Relaxed structures: P63mc CdS(10-10) on P-3m1 Pd3P2S8(0001)

3 cells of CdS(10-10) on 2 of Pd3P2S8(0001), with [0001] along [11-20]; the film is strained by +1.5% and −4.5% in the plane and +1.9% along its normal. The learned potential PET-MAD placed the film on the substrate, for up to three pairs of terminations. DFT then relaxed up to 6 Å on each side of the interface, with the rest of the substrate held and the rest of the film rigid, and the same atoms of each slab alone.

The interface (36 Cd, 12 P, 18 Pd and 84 S atoms), relaxed in r2SCAN+rVV10:
150
Lattice="6.8632 0 0 0 11.8874 0 0 0 60.48" pbc="T T F"
S 3.428 1.979 7.915
S 6.86 7.923 7.915
P 3.432 1.985 9.812
P 0 7.929 9.812
S 1.843 1.07 10.88
S 5.018 1.069 10.883
S 3.434 3.817 10.88
S 1.586 7.013 10.883
S 5.274 7.013 10.88
S 0.002 9.76 10.88
Pd 3.429 0 12.236
Pd 1.711 2.977 12.234
Pd 5.149 2.975 12.238
Pd 6.86 5.944 12.236
Pd 1.717 8.919 12.238
Pd 5.143 8.921 12.234
S 0.001 2.13 13.587
S 1.585 4.881 13.587
S 5.276 4.881 13.592
S 3.433 8.074 13.587
S 1.844 10.824 13.592
S 5.016 10.825 13.587
P 0 3.962 14.65
P 3.432 9.906 14.65
S 3.432 1.981 15.174
S 0 7.925 15.174
S 0 3.962 16.556
S 3.432 9.906 16.556
P 3.432 1.981 17.08
P 0 7.925 17.08
S 1.845 1.065 18.134
S 5.018 1.065 18.134
S 3.432 3.813 18.134
S 1.586 7.009 18.134
S 5.277 7.009 18.134
S 0 9.756 18.134
Pd 3.432 0 19.495
Pd 1.716 2.972 19.495
Pd 5.147 2.972 19.495
Pd 0 5.944 19.495
Pd 1.716 8.915 19.495
Pd 5.147 8.915 19.495
S 0 2.131 20.857
S 1.586 4.878 20.857
S 5.277 4.878 20.857
S 3.432 8.075 20.857
S 1.845 10.822 20.857
S 5.018 10.822 20.857
P 0 3.962 21.911
P 3.432 9.906 21.911
S 3.432 1.981 22.435
S 0 7.925 22.435
S 0 3.962 23.817
S 3.432 9.906 23.817
P 3.432 1.981 24.34
P 0 7.925 24.34
S 1.598 7.001 25.325
S 1.847 1.042 25.364
S 3.5 3.812 25.397
S 5.262 7.027 25.411
S 6.804 9.764 25.389
S 5.016 1.075 25.466
Pd 1.762 2.966 26.701
Pd 0.034 5.955 26.712
Pd 1.675 8.903 26.688
Pd 5.2 2.993 26.815
Pd 5.093 8.924 26.787
Pd 3.39 11.874 26.78
S 1.714 4.928 27.933
S 1.726 10.822 28.019
S 3.365 8.034 28.062
S 0.082 2.166 28.156
S 5.404 4.901 28.205
S 4.87 10.775 28.255
P 0.254 4.036 29.136
P 3.168 9.813 29.172
S 0.718 4.19 30.98
S 2.776 9.601 31.018
S 5.151 6.447 32.634
S 5.074 2.438 32.699
S 5.333 10.418 32.746
Cd 0.525 2.457 33.402
Cd 0.575 6.425 33.404
Cd 0.759 10.383 33.447
Cd 4.41 4.469 33.995
Cd 4.518 8.424 34.019
Cd 4.479 0.464 34.076
S 1.911 0.544 34.207
S 1.837 4.439 34.231
S 1.938 8.349 34.23
S 5.3 4.454 36.442
S 5.342 0.489 36.492
S 5.334 8.413 36.468
Cd 1.005 0.501 36.59
Cd 0.962 4.463 36.617
Cd 0.994 8.422 36.601
S 1.937 2.48 37.824
Cd 4.479 2.468 37.795
S 1.937 6.443 37.824
Cd 4.479 6.431 37.795
S 1.937 10.405 37.824
Cd 4.479 10.393 37.795
Cd 1.048 2.472 40.195
S 5.367 2.477 40.165
Cd 1.048 6.434 40.195
S 5.367 6.439 40.165
Cd 1.048 10.397 40.195
S 5.367 10.402 40.165
S 1.937 0.499 41.487
Cd 4.479 0.487 41.458
Cd 4.479 4.449 41.458
S 1.937 4.462 41.487
S 1.937 8.424 41.487
Cd 4.479 8.412 41.458
S 5.367 0.495 43.828
S 5.367 4.458 43.828
S 5.367 8.42 43.828
Cd 1.048 0.491 43.858
Cd 1.048 4.453 43.858
Cd 1.048 8.416 43.858
Cd 4.479 2.468 45.121
Cd 4.479 6.431 45.121
Cd 4.479 10.393 45.121
S 1.937 2.48 45.15
S 1.937 6.443 45.15
S 1.937 10.405 45.15
Cd 1.048 2.472 47.521
S 5.367 2.477 47.491
Cd 1.048 6.434 47.521
S 5.367 6.439 47.491
Cd 1.048 10.397 47.521
S 5.367 10.402 47.491
Cd 4.413 0.494 48.707
Cd 4.413 4.456 48.707
Cd 4.413 8.418 48.707
S 1.883 0.493 48.855
S 1.883 4.456 48.855
S 1.883 8.418 48.855
S 5.28 0.496 51.102
S 5.28 4.458 51.102
S 5.28 8.421 51.102
Cd 0.995 0.494 51.291
Cd 0.995 4.457 51.291
Cd 0.995 8.419 51.291
Cd 3.956 2.476 51.819
Cd 3.956 6.438 51.819
Cd 3.956 10.401 51.819
S 1.703 2.476 52.632
S 1.703 6.438 52.632
S 1.703 10.4 52.632

The strained slab of P63mc CdS(10-10) alone (36 Cd and 36 S atoms), relaxed in r2SCAN+rVV10:
72
Lattice="6.8632 0 0 0 11.8874 0 0 0 33.6" pbc="T T F"
S 5.128 2.492 6.828
S 5.128 6.454 6.828
S 5.128 10.417 6.828
Cd 0.517 2.494 7.64
Cd 0.517 6.457 7.64
Cd 0.517 10.419 7.64
Cd 4.415 0.511 8.165
Cd 4.415 4.473 8.165
Cd 4.415 8.436 8.165
S 1.836 0.514 8.354
S 1.836 4.476 8.354
S 1.836 8.438 8.354
S 5.298 0.505 10.606
S 5.298 4.467 10.606
S 5.298 8.43 10.606
Cd 0.964 0.512 10.748
Cd 0.964 4.475 10.748
Cd 0.964 8.437 10.748
Cd 4.461 2.483 11.935
Cd 4.461 6.445 11.935
Cd 4.461 10.408 11.935
S 1.919 2.495 11.964
S 1.919 6.457 11.964
S 1.919 10.42 11.964
Cd 1.03 2.487 14.335
S 5.349 2.491 14.305
Cd 1.03 6.449 14.335
S 5.349 6.454 14.305
Cd 1.03 10.412 14.335
S 5.349 10.416 14.305
S 1.919 0.514 15.627
Cd 4.461 0.502 15.598
S 1.919 4.476 15.627
Cd 4.461 4.464 15.598
S 1.919 8.439 15.627
Cd 4.461 8.427 15.598
Cd 1.03 0.506 17.998
S 5.349 0.51 17.968
Cd 1.03 4.468 17.998
S 5.349 4.473 17.968
Cd 1.03 8.431 17.998
S 5.349 8.435 17.968
S 1.919 2.495 19.29
Cd 4.461 2.483 19.261
Cd 4.461 6.445 19.261
S 1.919 6.457 19.29
S 1.919 10.42 19.29
Cd 4.461 10.408 19.261
S 5.349 2.491 21.631
S 5.349 6.454 21.631
S 5.349 10.416 21.631
Cd 1.03 2.487 21.661
Cd 1.03 6.449 21.661
Cd 1.03 10.412 21.661
Cd 4.395 0.508 22.848
Cd 4.395 4.471 22.848
Cd 4.395 8.433 22.848
S 1.865 0.508 22.996
S 1.865 4.47 22.996
S 1.865 8.433 22.996
S 5.262 0.511 25.242
S 5.262 4.473 25.242
S 5.262 8.436 25.242
Cd 0.978 0.509 25.431
Cd 0.978 4.472 25.431
Cd 0.978 8.434 25.431
Cd 3.938 2.491 25.959
Cd 3.938 6.453 25.959
Cd 3.938 10.416 25.959
S 1.685 2.49 26.772
S 1.685 6.453 26.772
S 1.685 10.415 26.772
